Relaxed structures: Fd-3m HfMo2(111) on Fm-3m Cu(111)

3 cells of HfMo2(111) on 13 of Cu(111), with [1-21] along [3-41]; the film is strained by −1.4% and −1.4% in the plane and +1.1% along its normal. The learned potential PET-MAD placed the film on the substrate, for up to three pairs of terminations. DFT then relaxed up to 6 Å on each side of the interface, with the rest of the substrate held and the rest of the film rigid, and the same atoms of each slab alone.

The interface (78 Cu, 18 Hf and 36 Mo atoms), relaxed in r2SCAN+rVV10:
132
Lattice="-2.5239 8.7432 0 -6.3098 -6.5574 0 0 0 38.4" pbc="T T F"
Cu -6.309 -3.648 7.314
Cu -3.785 -3.648 7.314
Cu -7.571 -1.462 7.314
Cu -5.047 -1.462 7.314
Cu -2.523 -1.462 7.314
Cu -6.309 0.724 7.314
Cu -3.785 0.724 7.314
Cu -1.261 0.724 7.314
Cu -7.571 2.909 7.314
Cu -5.047 2.909 7.314
Cu -2.523 2.909 7.314
Cu -3.785 5.095 7.314
Cu -2.523 7.281 7.314
Cu -6.31 -5.106 9.342
Cu -5.048 -2.92 9.342
Cu -6.31 -0.734 9.342
Cu -3.786 -0.734 9.342
Cu -1.262 -0.734 9.342
Cu -7.572 1.452 9.342
Cu -5.048 1.452 9.342
Cu -2.524 1.452 9.342
Cu -6.31 3.638 9.342
Cu -3.786 3.638 9.342
Cu -1.262 3.638 9.342
Cu -5.048 5.823 9.342
Cu -2.524 5.823 9.342
Cu -5.043 -4.369 11.374
Cu -6.305 -2.184 11.374
Cu -3.781 -2.184 11.374
Cu -7.567 0.002 11.374
Cu -5.043 0.002 11.374
Cu -2.519 0.002 11.374
Cu -8.829 2.188 11.374
Cu -6.305 2.188 11.374
Cu -3.781 2.188 11.374
Cu -1.257 2.188 11.374
Cu -5.043 4.374 11.374
Cu -2.519 4.374 11.374
Cu -3.781 6.559 11.374
Cu -6.318 -3.63 13.426
Cu -3.787 -3.63 13.429
Cu -5.058 -1.455 13.425
Cu -2.524 -1.456 13.411
Cu -7.572 -1.449 13.427
Cu -6.323 0.739 13.431
Cu -3.799 0.73 13.421
Cu -1.278 0.738 13.412
Cu -7.577 2.934 13.42
Cu -5.051 2.921 13.434
Cu -2.53 2.917 13.43
Cu -3.784 5.107 13.421
Cu -2.524 7.307 13.411
Cu -3.774 -0.755 15.45
Cu -6.368 -5.074 15.456
Cu -5.083 -2.902 15.488
Cu -6.3 -0.725 15.489
Cu -1.272 -0.705 15.451
Cu -7.582 1.519 15.472
Cu -5.061 1.466 15.484
Cu -2.564 1.462 15.472
Cu -6.324 3.679 15.482
Cu -3.784 3.668 15.486
Cu -1.271 3.688 15.48
Cu -5.023 5.836 15.473
Cu -2.503 5.898 15.454
Cu -5.186 -4.41 17.488
Cu -3.788 -2.321 17.5
Cu -4.94 -0.068 17.487
Cu -2.519 -0.042 17.53
Cu -0.081 0.037 17.543
Cu -7.447 0.118 17.501
Cu -6.244 2.216 17.547
Cu -1.403 2.281 17.5
Cu -2.503 4.542 17.486
Cu -3.746 6.631 17.548
Cu -3.818 2.262 17.555
Cu -5.08 4.343 17.556
Cu -6.312 -2.173 18.572
Mo -6.78 -4.778 19.805
Mo -4.328 -3.882 19.807
Mo -3.819 -1.27 19.805
Mo -5.831 0.402 19.806
Mo -3.187 1.068 19.8
Mo -7.577 2.255 19.782
Mo -2.476 3.522 19.802
Mo -4.367 5.463 19.799
Mo -2.013 6.074 19.803
Hf -1.26 -0.723 21.341
Hf -6.308 -2.174 21.418
Hf -5.049 2.922 21.358
Mo -3.364 -2.883 22.015
Mo -7.18 0.735 22.019
Mo -2.094 2.178 22.017
Hf -5.462 -5.089 22.524
Hf -4.221 0.014 22.524
Hf -2.95 5.101 22.523
Mo -4.842 -2.535 24.189
Mo -2.316 -1.809 24.18
Mo -6.738 -0.723 24.187
Mo -1.684 0.736 24.179
Mo -6.104 1.834 24.183
Mo -3.588 2.555 24.184
Mo -1.05 3.285 24.184
Mo -5.466 4.376 24.182
Mo -2.329 7.659 24.184
Hf -5.476 -5.091 25.841
Hf -4.214 0.009 25.841
Hf -2.952 5.109 25.841
Mo -6.316 -2.177 26.387
Mo -1.268 -0.72 26.387
Mo -5.053 2.923 26.387
Hf -3.376 -2.907 26.922
Hf -7.162 0.736 26.922
Hf -2.114 2.193 26.922
Mo -5.896 -3.638 28.566
Mo -5.265 -1.087 28.567
Mo -2.739 -0.359 28.568
Mo -0.217 0.37 28.567
Mo -4.634 1.462 28.566
Mo -6.525 3.284 28.568
Mo -4.003 4.013 28.567
Mo -1.477 4.741 28.568
Mo -3.372 6.562 28.566
Hf -3.376 -2.911 30.196
Hf -7.162 0.732 30.196
Hf -2.114 2.189 30.196
Mo -5.473 -5.095 30.733
Mo -4.211 0.005 30.733
Mo -2.949 5.105 30.733
Hf -6.324 -2.176 31.156
Hf -1.276 -0.718 31.156
Hf -5.062 2.925 31.156

The strained slab of Fd-3m HfMo2(111) alone (18 Hf and 36 Mo atoms), relaxed in r2SCAN+rVV10:
54
Lattice="-2.5239 8.7432 0 -6.3098 -6.5574 0 0 0 25.6" pbc="T T F"
Mo -4.567 -4.128 7.102
Mo -5.505 0.324 7.116
Mo -2.604 3.82 7.101
Mo -3.837 -1.48 7.24
Mo -3.197 1.134 7.237
Mo -7.513 2.182 7.242
Mo -1.842 6.168 7.242
Mo -0.61 1.942 7.262
Mo -4.455 5.342 7.259
Hf -1.252 -0.733 8.649
Hf -6.315 -2.183 8.734
Hf -5.054 2.912 8.735
Mo -3.38 -2.924 9.338
Mo -7.146 0.725 9.339
Mo -2.11 2.199 9.337
Hf -4.195 -0.004 9.848
Hf -5.469 -5.104 9.86
Hf -2.943 5.102 9.86
Mo -4.844 -2.554 11.516
Mo -2.303 -1.82 11.517
Mo -6.721 -0.735 11.516
Mo -1.676 0.719 11.516
Mo -6.09 1.819 11.517
Mo -3.58 2.553 11.515
Mo -1.055 3.281 11.52
Mo -5.472 4.368 11.519
Mo -2.318 7.65 11.515
Hf -5.471 -5.101 13.181
Hf -4.209 -0.001 13.181
Hf -2.947 5.099 13.181
Mo -6.311 -2.187 13.727
Mo -1.263 -0.73 13.727
Mo -5.049 2.913 13.727
Hf -3.371 -2.917 14.262
Hf -7.157 0.726 14.262
Hf -2.109 2.183 14.262
Mo -5.892 -3.648 15.906
Mo -5.26 -1.097 15.907
Mo -2.735 -0.369 15.908
Mo -0.212 0.36 15.907
Mo -4.63 1.452 15.906
Mo -6.521 3.274 15.908
Mo -3.998 4.003 15.907
Mo -1.473 4.731 15.908
Mo -3.368 6.552 15.906
Hf -3.372 -2.921 17.536
Hf -7.157 0.722 17.536
Hf -2.11 2.179 17.536
Mo -5.468 -5.105 18.072
Mo -4.206 -0.005 18.072
Mo -2.944 5.095 18.072
Hf -6.319 -2.186 18.496
Hf -1.271 -0.729 18.496
Hf -5.057 2.914 18.496

The interface (78 Cu, 18 Hf and 36 Mo atoms), relaxed in r2SCAN+rVV10:
132
Lattice="-2.5239 8.7432 0 -6.3098 -6.5574 0 0 0 38.4" pbc="T T F"
Cu -6.309 -3.648 7.477
Cu -3.785 -3.648 7.477
Cu -7.571 -1.462 7.477
Cu -5.047 -1.462 7.477
Cu -2.523 -1.462 7.477
Cu -6.309 0.724 7.477
Cu -3.785 0.724 7.477
Cu -1.261 0.724 7.477
Cu -7.571 2.909 7.477
Cu -5.047 2.909 7.477
Cu -2.523 2.909 7.477
Cu -3.785 5.095 7.477
Cu -2.523 7.281 7.477
Cu -6.31 -5.106 9.504
Cu -5.048 -2.92 9.504
Cu -6.31 -0.734 9.504
Cu -3.786 -0.734 9.504
Cu -1.262 -0.734 9.504
Cu -7.572 1.452 9.504
Cu -5.048 1.452 9.504
Cu -2.524 1.452 9.504
Cu -6.31 3.638 9.504
Cu -3.786 3.638 9.504
Cu -1.262 3.638 9.504
Cu -5.048 5.823 9.504
Cu -2.524 5.823 9.504
Cu -5.043 -4.369 11.537
Cu -6.305 -2.184 11.537
Cu -3.781 -2.184 11.537
Cu -7.567 0.002 11.537
Cu -5.043 0.002 11.537
Cu -2.519 0.002 11.537
Cu -8.829 2.188 11.537
Cu -6.305 2.188 11.537
Cu -3.781 2.188 11.537
Cu -1.257 2.188 11.537
Cu -5.043 4.374 11.537
Cu -2.519 4.374 11.537
Cu -3.781 6.559 11.537
Cu -3.779 0.754 13.549
Cu -6.311 -3.63 13.607
Cu -3.788 -3.639 13.609
Cu -7.591 -1.456 13.583
Cu -5.034 -1.464 13.557
Cu -2.497 -1.466 13.576
Cu -6.329 0.734 13.561
Cu -1.261 0.733 13.611
Cu -7.564 2.923 13.611
Cu -2.517 2.921 13.604
Cu -5.04 2.95 13.576
Cu -3.779 5.112 13.591
Cu -2.518 7.303 13.611
Cu -6.292 -0.758 15.536
Cu -3.744 -0.679 15.512
Cu -5.095 1.488 15.52
Cu -6.309 -5.074 15.635
Cu -3.766 3.698 15.646
Cu -5.046 -2.906 15.677
Cu -1.29 -0.722 15.697
Cu -7.579 1.48 15.691
Cu -2.523 1.478 15.667
Cu -6.278 3.642 15.703
Cu -1.266 3.699 15.691
Cu -5.022 5.813 15.657
Cu -2.548 5.859 15.673
Cu -5.011 0.018 17.448
Cu -3.656 -2.006 17.519
Cu -3.975 2.238 17.508
Cu -7.469 -0.158 17.563
Cu -5.011 -4.419 17.712
Cu -0.072 0.05 17.699
Cu -1.238 2.278 17.691
Cu -6.196 -2.195 17.939
Cu -5.086 4.39 17.909
Cu -2.517 4.379 17.889
Cu -3.762 6.627 17.883
Cu -2.554 0.141 17.973
Cu -6.369 2.113 17.962
Hf -4.242 -2.864 19.801
Hf -8.04 0.826 19.807
Hf -2.963 2.25 19.796
Mo -6.35 -5.015 19.935
Mo -5.117 0.075 19.906
Mo -3.813 5.164 20.057
Hf -7.178 -2.118 20.661
Hf -2.123 -0.663 20.678
Hf -5.914 2.989 20.671
Mo -5.286 -3.947 22.302
Mo -4.651 -1.378 22.294
Mo -6.514 0.427 22.284
Mo -4.021 1.146 22.296
Mo -1.48 1.876 22.293
Mo -8.425 2.264 22.309
Mo -3.383 3.708 22.313
Mo -5.276 5.534 22.316
Mo -2.744 6.259 22.319
Hf -7.157 -2.124 23.93
Hf -2.11 -0.663 23.935
Hf -5.9 2.976 23.933
Mo -4.207 -2.852 24.512
Mo -7.992 0.789 24.513
Mo -2.945 2.25 24.51
Hf -6.318 -5.037 25.071
Hf -5.056 0.063 25.071
Hf -3.794 5.163 25.071
Mo -5.684 -2.494 26.702
Mo -3.165 -1.754 26.702
Mo -7.572 -0.664 26.699
Mo -2.524 0.793 26.699
Mo -6.95 1.889 26.702
Mo -4.422 2.607 26.702
Mo -1.903 3.346 26.702
Mo -6.31 4.436 26.699
Mo -3.16 7.707 26.702
Hf -6.319 -5.038 28.337
Hf -5.057 0.062 28.337
Hf -3.795 5.162 28.337
Mo -7.157 -2.128 28.893
Mo -2.11 -0.67 28.893
Mo -5.896 2.973 28.893
Hf -4.211 -2.855 29.424
Hf -7.997 0.788 29.424
Hf -2.949 2.245 29.424
Mo -6.923 -3.707 31.01
Mo -5.929 -1.156 30.994
Mo -3.592 -0.086 30.991
Mo -0.881 0.301 30.994
Mo -5.662 1.393 31.01
Mo -7.378 3.557 30.991
Mo -4.667 3.944 30.994
Mo -2.33 5.014 30.991
Mo -4.4 6.493 31.01

The strained slab of Fd-3m HfMo2(111) alone (18 Hf and 36 Mo atoms), relaxed in r2SCAN+rVV10:
54
Lattice="-2.5239 8.7432 0 -6.3098 -6.5574 0 0 0 25.6" pbc="T T F"
Hf -4.226 -2.846 7.126
Hf -8.012 0.798 7.126
Hf -2.964 2.255 7.126
Mo -6.342 -5.03 7.543
Mo -5.079 0.07 7.544
Mo -3.817 5.171 7.543
Hf -7.164 -2.121 8.153
Hf -2.116 -0.664 8.153
Hf -5.902 2.979 8.153
Mo -5.261 -3.947 9.74
Mo -4.631 -1.401 9.743
Mo -6.531 0.424 9.728
Mo -3.999 1.153 9.74
Mo -1.483 1.882 9.728
Mo -8.417 2.242 9.743
Mo -3.369 3.7 9.743
Mo -5.269 5.525 9.728
Mo -2.737 6.253 9.74
Hf -7.155 -2.127 11.372
Hf -2.107 -0.67 11.371
Hf -5.893 2.973 11.372
Mo -4.209 -2.856 11.926
Mo -7.995 0.787 11.926
Mo -2.947 2.245 11.926
Hf -6.319 -5.042 12.496
Hf -5.057 0.058 12.496
Hf -3.795 5.158 12.496
Mo -5.684 -2.499 14.127
Mo -3.165 -1.76 14.127
Mo -7.572 -0.669 14.124
Mo -2.525 0.788 14.124
Mo -6.951 1.883 14.127
Mo -4.422 2.601 14.127
Mo -1.903 3.341 14.127
Mo -6.311 4.431 14.124
Mo -3.16 7.701 14.127
Hf -6.319 -5.044 15.763
Hf -5.057 0.056 15.763
Hf -3.795 5.157 15.763
Mo -7.158 -2.133 16.318
Mo -2.11 -0.676 16.318
Mo -5.896 2.967 16.318
Hf -4.212 -2.861 16.849
Hf -7.998 0.782 16.849
Hf -2.95 2.24 16.849
Mo -6.924 -3.713 18.435
Mo -5.929 -1.161 18.42
Mo -3.593 -0.092 18.416
Mo -0.882 0.296 18.42
Mo -5.662 1.387 18.435
Mo -7.378 3.551 18.416
Mo -4.667 3.939 18.42
Mo -2.331 5.008 18.416
Mo -4.4 6.488 18.435

The interface (78 Cu, 18 Hf and 36 Mo atoms), relaxed in r2SCAN+rVV10:
132
Lattice="-2.5239 8.7432 0 -6.3098 -6.5574 0 0 0 38.4" pbc="T T F"
Cu -6.309 -3.648 7.165
Cu -3.785 -3.648 7.165
Cu -7.571 -1.462 7.165
Cu -5.047 -1.462 7.165
Cu -2.523 -1.462 7.165
Cu -6.309 0.724 7.165
Cu -3.785 0.724 7.165
Cu -1.261 0.724 7.165
Cu -7.571 2.909 7.165
Cu -5.047 2.909 7.165
Cu -2.523 2.909 7.165
Cu -3.785 5.095 7.165
Cu -2.523 7.281 7.165
Cu -6.31 -5.106 9.192
Cu -5.048 -2.92 9.192
Cu -6.31 -0.734 9.192
Cu -3.786 -0.734 9.192
Cu -1.262 -0.734 9.192
Cu -7.572 1.452 9.192
Cu -5.048 1.452 9.192
Cu -2.524 1.452 9.192
Cu -6.31 3.638 9.192
Cu -3.786 3.638 9.192
Cu -1.262 3.638 9.192
Cu -5.048 5.823 9.192
Cu -2.524 5.823 9.192
Cu -5.043 -4.369 11.225
Cu -6.305 -2.184 11.225
Cu -3.781 -2.184 11.225
Cu -7.567 0.002 11.225
Cu -5.043 0.002 11.225
Cu -2.519 0.002 11.225
Cu -8.829 2.188 11.225
Cu -6.305 2.188 11.225
Cu -3.781 2.188 11.225
Cu -1.257 2.188 11.225
Cu -5.043 4.374 11.225
Cu -2.519 4.374 11.225
Cu -3.781 6.559 11.225
Cu -6.277 -3.607 13.234
Cu -1.294 0.698 13.191
Cu -7.542 2.901 13.237
Cu -2.512 2.983 13.244
Cu -3.777 -3.635 13.297
Cu -2.587 -1.461 13.299
Cu -7.566 -1.408 13.319
Cu -5.059 -1.43 13.344
Cu -6.301 0.734 13.33
Cu -3.83 0.701 13.271
Cu -5.03 2.911 13.302
Cu -3.789 5.148 13.337
Cu -2.51 7.272 13.268
Cu -6.367 -5.142 15.094
Cu -2.59 1.522 15.116
Cu -1.246 -0.842 15.205
Cu -7.616 1.459 15.342
Cu -6.329 3.677 15.322
Cu -3.836 3.686 15.34
Cu -1.111 3.689 15.274
Cu -4.966 -2.791 15.37
Cu -5.014 1.462 15.421
Cu -5.068 5.864 15.426
Cu -6.249 -0.668 15.486
Cu -2.52 5.748 15.556
Cu -3.661 -0.631 15.84
Cu -1.478 0.661 16.923
Cu -5.399 -4.419 17.063
Cu -2.383 2.971 17.067
Cu -6.377 2.228 17.283
Cu -7.576 0.11 17.46
Cu -4.965 4.538 17.491
Cu -3.968 6.78 17.515
Cu -6.363 -2.174 17.576
Cu -3.968 -2.287 17.78
Cu -5.22 0.111 17.769
Cu -8.752 1.932 18.373
Cu -4.211 2.475 18.394
Cu -0.89 2.157 18.654
Hf -2.911 -0.005 18.976
Hf -2.252 4.831 18.95
Hf -6.921 3.707 19.299
Mo -5.675 -0.912 20.314
Mo -7.561 0.927 20.496
Mo -3.712 6.889 20.472
Mo -3.68 -2.553 20.555
Mo -5.083 1.581 20.558
Mo -2.636 2.456 20.649
Mo -4.428 4.212 20.611
Mo -6.273 -3.238 20.678
Mo -0.588 0.65 20.731
Hf -3.145 -0.115 22.193
Hf -1.916 5.01 22.174
Hf -6.916 3.539 22.289
Mo -6.097 0.593 22.76
Mo -1.039 2.114 22.812
Mo -4.819 5.741 22.789
Hf -5.241 -2.265 23.304
Hf -4.001 2.801 23.337
Hf -2.719 7.894 23.32
Mo -5.884 -4.837 24.982
Mo -2.731 -1.561 24.981
Mo -7.147 -0.466 24.982
Mo -4.622 0.263 24.982
Mo -2.099 0.991 24.982
Mo -6.516 2.082 24.981
Mo -1.469 3.54 24.981
Mo -5.885 4.634 24.982
Mo -3.36 5.363 24.982
Hf -5.252 -2.286 26.607
Hf -3.991 2.814 26.607
Hf -2.729 7.914 26.607
Mo -3.148 -0.102 27.175
Mo -6.934 3.541 27.175
Mo -1.886 4.998 27.175
Hf -6.093 0.63 27.704
Hf -1.045 2.088 27.704
Hf -4.831 5.731 27.704
Mo -4.825 -3.759 29.36
Mo -6.738 -1.917 29.358
Mo -4.188 -1.18 29.36
Mo -1.69 -0.459 29.358
Mo -3.563 1.341 29.36
Mo -7.974 2.463 29.36
Mo -5.476 3.184 29.358
Mo -2.926 3.92 29.36
Mo -2.301 6.441 29.36
Hf -6.095 0.636 30.858
Hf -1.048 2.093 30.858
Hf -4.833 5.736 30.858
Mo -5.261 -2.281 31.327
Mo -3.999 2.819 31.327
Mo -2.737 7.919 31.327

The strained slab of Fd-3m HfMo2(111) alone (18 Hf and 36 Mo atoms), relaxed in r2SCAN+rVV10:
54
Lattice="-2.5239 8.7432 0 -6.3098 -6.5574 0 0 0 25.6" pbc="T T F"
Hf -3.15 -0.123 6.734
Hf -6.936 3.52 6.734
Hf -1.888 4.977 6.734
Mo -6.289 -3.382 8.108
Mo -3.812 -2.666 8.133
Mo -5.67 -0.878 8.108
Mo -0.622 0.579 8.108
Mo -7.598 0.977 8.133
Mo -5.027 1.718 8.108
Mo -2.55 2.434 8.133
Mo -4.408 4.222 8.108
Mo -3.765 6.818 8.108
Hf -3.161 -0.122 9.77
Hf -6.947 3.521 9.77
Hf -1.899 4.978 9.77
Mo -6.103 0.606 10.341
Mo -1.055 2.063 10.341
Mo -4.841 5.706 10.341
Hf -5.262 -2.308 10.862
Hf -4 2.792 10.862
Hf -2.738 7.892 10.862
Mo -5.898 -4.856 12.525
Mo -2.745 -1.58 12.524
Mo -7.161 -0.486 12.525
Mo -4.636 0.244 12.525
Mo -2.113 0.972 12.525
Mo -6.531 2.063 12.524
Mo -1.483 3.52 12.524
Mo -5.899 4.615 12.525
Mo -3.374 5.344 12.525
Hf -5.267 -2.305 14.15
Hf -4.005 2.795 14.15
Hf -2.743 7.895 14.15
Mo -3.163 -0.121 14.718
Mo -6.949 3.522 14.718
Mo -1.901 4.979 14.718
Hf -6.107 0.611 15.247
Hf -1.06 2.068 15.247
Hf -4.845 5.711 15.247
Mo -4.839 -3.778 16.903
Mo -6.752 -1.936 16.901
Mo -4.202 -1.199 16.903
Mo -1.704 -0.479 16.901
Mo -3.577 1.322 16.903
Mo -7.988 2.444 16.903
Mo -5.49 3.164 16.901
Mo -2.94 3.901 16.903
Mo -2.315 6.422 16.903
Hf -6.11 0.617 18.401
Hf -1.062 2.074 18.401
Hf -4.848 5.717 18.401
Mo -5.275 -2.3 18.87
Mo -4.013 2.8 18.87
Mo -2.751 7.9 18.87
